Relaxed structures from a DFT study of the aqueous cleavage of the Si-O bond of Si(OH)2-O in the ring Si(OH)2O(Si(OH)2O) (a cluster model of strained SiO2) by HF2⁻; 3 further explicit waters

They can include metastable forms and fragments. Learned potentials proposed many of the starting structures.

The reactants' complex (2 F, 11 H, 9 O and 2 Si atoms, charge -1, singlet), relaxed in B3LYP-D4 in a continuum of water:
24
pbc="F F F"
O -0.25 1.112 2.237
Si 0.11 -0.1 1.245
O 0.69 -1.282 2.176
O 1.067 0.266 -0.09
Si -0.167 -0.152 -1.159
O -0.677 1.047 -2.099
O 0.127 -1.402 -2.131
O -1.121 -0.522 0.179
F -1.48 5.238 -2.521
F -1.025 3.374 -1.161
O 0.49 -3.799 -1.096
O 2.102 -3.302 1.094
O -1.633 3.166 1.367
H -0.769 1.907 1.901
H 1.197 -2.035 1.776
H -0.814 1.971 -1.725
H 0.267 -2.313 -1.736
H -1.286 4.436 -1.938
H 1.061 -3.687 -0.3
H -0.348 -4.151 -0.758
H 2.252 -4.048 1.698
H 2.989 -3.012 0.823
H -1.373 3.987 1.811
H -1.407 3.3 0.408

The products' complex (2 F, 11 H, 9 O and 2 Si atoms, charge -1, singlet), relaxed in B3LYP-D4 in a continuum of water:
24
pbc="F F F"
O -1.665 -1.652 -1.529
Si -0.782 -0.35 -1.123
O -1.049 0.767 -2.265
O -1.252 0.21 0.356
Si -0.683 0.552 1.839
O 0.266 1.87 1.829
O -0.025 -0.747 2.538
O 0.828 -0.674 -1.012
F -1.936 0.979 2.75
F 1.078 -2.334 0.917
O 0.175 3.119 -1.79
O 2.014 1.726 -0.253
O -0.95 -3.722 0.041
H -1.501 -2.471 -0.985
H -0.649 1.669 -2.128
H 0.984 1.899 1.146
H 0.438 -1.422 1.939
H 1.056 -1.349 -0.3
H 0.917 2.78 -1.239
H -0.345 3.679 -1.193
H 1.828 0.818 -0.589
H 2.976 1.803 -0.172
H -0.157 -3.276 0.449
H -1.565 -3.872 0.775

An intermediate (2 F, 11 H, 9 O and 2 Si atoms, charge -1, singlet), relaxed in B3LYP-D4 in a continuum of water:
24
pbc="F F F"
O -0.193 0.367 -2.889
Si 0.481 0.005 -1.454
O 1.475 -1.233 -1.736
O 1.134 1.316 -0.667
Si 0.051 1.369 0.644
O 0.296 0.471 2.032
O -1.432 2.115 0.413
O -0.599 -0.148 -0.216
F 0.77 2.754 1.297
F -1.843 -2.029 0.556
O -2.174 2.131 -2.276
O 2.507 -2.533 0.321
O 0.507 -2.258 2.141
H -0.935 1.023 -2.814
H 1.904 -1.702 -0.96
H 0.463 -1.272 2.167
H -1.472 3.022 0.754
H -1.325 -1.198 0.216
H -2.029 2.156 -1.3
H -3.052 1.737 -2.389
H 0.691 0.965 2.765
H 3.286 -2.099 0.701
H -0.316 -2.493 1.673
H 1.804 -2.467 1.022
